Relaxed crystal structures

MgCo2V2O8 (C2/m), relaxed in r2SCAN+U:
{"group": "C2/m", "cell": {"a": 9.872, "b": 5.962, "c": 5.778, "beta": 122.76}, "sites": [["Mg", "2a", 0, 0, 0], ["Co", "4f", 0.25, 0.25, 0.5], ["V", "4i", 0.3772, 0, 0.1238], ["O", "4i", 0.2453, 0, 0.2503], ["O", "4i", 0.2647, 0, 0.7725], ["O", "8j", 0.0044, 0.2675, 0.7639]]}

CoVO4 (Imma), relaxed in r2SCAN+U:
{"group": "Imma", "cell": {"a": 6.057, "b": 5.801, "c": 6.393}, "sites": [["Co", "4b", 0, 0, 0.5], ["V", "4e", 0, 0.25, 0.0428], ["O", "8h", 0, 0.0154, 0.2023], ["O", "8i", 0.2991, 0.25, -0.0113]]}

Co2CrVO8 (Cm), relaxed in r2SCAN+U:
{"group": "Cm", "cell": {"a": 8.17, "b": 5.458, "c": 6.093, "beta": 89.29}, "sites": [["Co", "2a", 0, 0, 0], ["Co", "2a", 0.002, 0, 0.4925], ["V", "2a", 0.3541, 0, 0.2333], ["Cr", "2a", 0.6406, 0, 0.7621], ["O", "2a", 0.225, 0, 0.0224], ["O", "2a", 0.2477, 0, 0.4638], ["O", "2a", 0.7651, 0, 0.9653], ["O", "2a", 0.7481, 0, 0.5417], ["O", "4b", 0.4784, 0.2673, 0.2276], ["O", "4b", 0.5216, 0.2571, 0.7658]]}

Co2VO4(AsO4) (Amm2), relaxed in r2SCAN+U:
{"group": "Amm2", "cell": {"a": 6.278, "b": 5.52, "c": 8.017}, "sites": [["Co", "4c", 0.2516, 0, 0.33], ["As", "2a", 0, 0, 0.6809], ["V", "2b", 0.5, 0, 0.975], ["O", "4c", 0.2213, 0, 0.563], ["O", "4c", 0.2823, 0, 0.0972], ["O", "4d", 0, 0.2519, 0.8048], ["O", "4e", 0.5, 0.2384, 0.3533]]}

CoVMoO7 (P-1), relaxed in r2SCAN+U:
{"group": "P-1", "cell": {"a": 5.409, "b": 6.434, "c": 7.761, "alpha": 96.29, "beta": 90.25, "gamma": 102.3}, "sites": [["Co", "2i", 0.8316, 0.3177, 0.4068], ["V", "2i", 0.3142, 0.2381, 0.6625], ["Mo", "2i", 0.2896, 0.2123, 0.1144], ["O", "2i", 0.1046, 0.3777, 0.572], ["O", "2i", 0.5987, 0.3112, 0.583], ["O", "2i", 0.797, 0.0202, 0.3896], ["O", "2i", 0.3441, 0.298, 0.894], ["O", "2i", 0.5709, 0.294, 0.2419], ["O", "2i", 0.0583, 0.3262, 0.2233], ["O", "2i", 0.2039, 0.9407, 0.1027]]}

CoCrVO7 (P-1), relaxed in r2SCAN+U:
{"group": "P-1", "cell": {"a": 5.334, "b": 6.422, "c": 7.5, "alpha": 94.23, "beta": 89.45, "gamma": 101.95}, "sites": [["Co", "2i", 0.8358, 0.322, 0.4035], ["V", "2i", 0.3092, 0.2294, 0.6698], ["Cr", "2i", 0.3061, 0.2173, 0.1298], ["O", "2i", 0.0944, 0.3737, 0.5809], ["O", "2i", 0.5937, 0.3171, 0.582], ["O", "2i", 0.7918, 0.0257, 0.3903], ["O", "2i", 0.3321, 0.2699, 0.9077], ["O", "2i", 0.5842, 0.3161, 0.2291], ["O", "2i", 0.0857, 0.3322, 0.2222], ["O", "2i", 0.2319, 0.9707, 0.1495]]}

CoCrVO7 (P1), relaxed in r2SCAN+U:
{"group": "P1", "cell": {"a": 5.3, "b": 5.415, "c": 4.791, "alpha": 98.44, "beta": 100.96, "gamma": 95.43}, "sites": [["Co", "1a", 0.69, 0.31, 0.5], ["V", "1a", 0.2604, 0.1442, 0.9026], ["Cr", "1a", 0.8606, 0.7474, 0.082], ["O", "1a", -0.0011, 0.2646, 0.7406], ["O", "1a", 0.7446, 0.9885, 0.225], ["O", "1a", 0.4114, 0.3411, 0.215], ["O", "1a", 0.6605, 0.6133, 0.7849], ["O", "1a", 0.4619, 0.1017, 0.68], ["O", "1a", 0.9077, 0.5506, 0.3037], ["O", "1a", 0.1506, 0.8468, -0.0047]]}

CoCrVO7 (P-1), relaxed in r2SCAN+U:
{"group": "P-1", "cell": {"a": 5.458, "b": 6.676, "c": 7.6, "alpha": 94.86, "beta": 90.61, "gamma": 100.29}, "sites": [["Co", "2i", 0.8266, 0.3103, 0.3885], ["Cr", "2i", 0.3212, 0.2398, 0.663], ["V", "2i", 0.2845, 0.1949, 0.1117], ["O", "2i", 0.1195, 0.3735, 0.5807], ["O", "2i", 0.5989, 0.3182, 0.5931], ["O", "2i", 0.766, -0.0041, 0.4055], ["O", "2i", 0.3235, 0.273, 0.8836], ["O", "2i", 0.5401, 0.2961, 0.2343], ["O", "2i", 0.039, 0.2909, 0.2172], ["O", "2i", 0.2331, 0.9518, 0.1132]]}
